Relaxed point defects in ZnSiAs2 (I-42d)

Each is one defect in a periodic cell, named by the atoms that it adds and removes. Nearby atoms may have rearranged, and its site needn't be the most stable one. Unless it was free, the lattice is the bulk crystal's, which may come from another functional.

One As vacancy (As23Si12Zn12, charge -4, atomic moments summing to 0.5 μB), loosely relaxed in r2SCAN:
47
Lattice="2.8027 -8.4082 -5.4644 2.8027 8.4082 -5.4644 8.4082 -2.8027 5.4644" pbc="T T T"
Zn 5.7 -2.75 -8.092
As 7.087 -1.15 -6.942
As 4.25 -4.279 -6.826
As 4.24 1.302 -6.781
Zn 8.295 -2.716 -5.533
Si 5.623 -0.159 -5.481
Zn 2.928 -8.366 -5.374
Si 5.563 -5.694 -5.386
Zn 2.836 -2.855 -5.401
Zn 2.84 2.794 -5.426
As 6.98 -4.232 -4.094
As 12.559 -4.228 -4.099
As 9.935 -1.417 -4.133
As 6.933 1.353 -4.137
As 4.335 4.205 -4.084
Si 4.426 -7.161 -4.032
As 4.265 -1.434 -3.996
Zn 3 -5.771 -2.758
Zn 8.425 -0.036 -2.771
Si 5.637 -2.878 -2.701
Si 11.25 -2.806 -2.724
Si 5.643 2.757 -2.737
Zn 8.353 -5.684 -2.602
Zn 2.802 -0.018 -2.626
As 6.962 -7.285 -1.469
As 9.821 1.453 -1.358
As 7.007 4.146 -1.362
As 9.823 -9.78 -1.335
As 4.268 -4.22 -1.326
As 9.858 -4.165 -1.349
As 1.432 -1.55 -1.292
As 7.041 -1.5 -1.341
As 4.251 1.472 -1.325
Zn 5.768 -5.738 -0.057
Si 8.434 -8.325 -0.037
Si 8.442 -2.848 0.017
Si 8.394 2.791 0.009
Si 2.964 -2.806 0.051
Zn 5.542 -0.134 0.097
As 7.112 -4.236 1.406
As 9.751 -1.418 1.408
As 7.075 1.37 1.389
As 9.821 -7.094 1.46
As 3.933 -1.282 1.492
Zn 5.543 -2.715 2.646
Si 8.481 -5.644 2.749
Si 8.412 -0.012 2.784
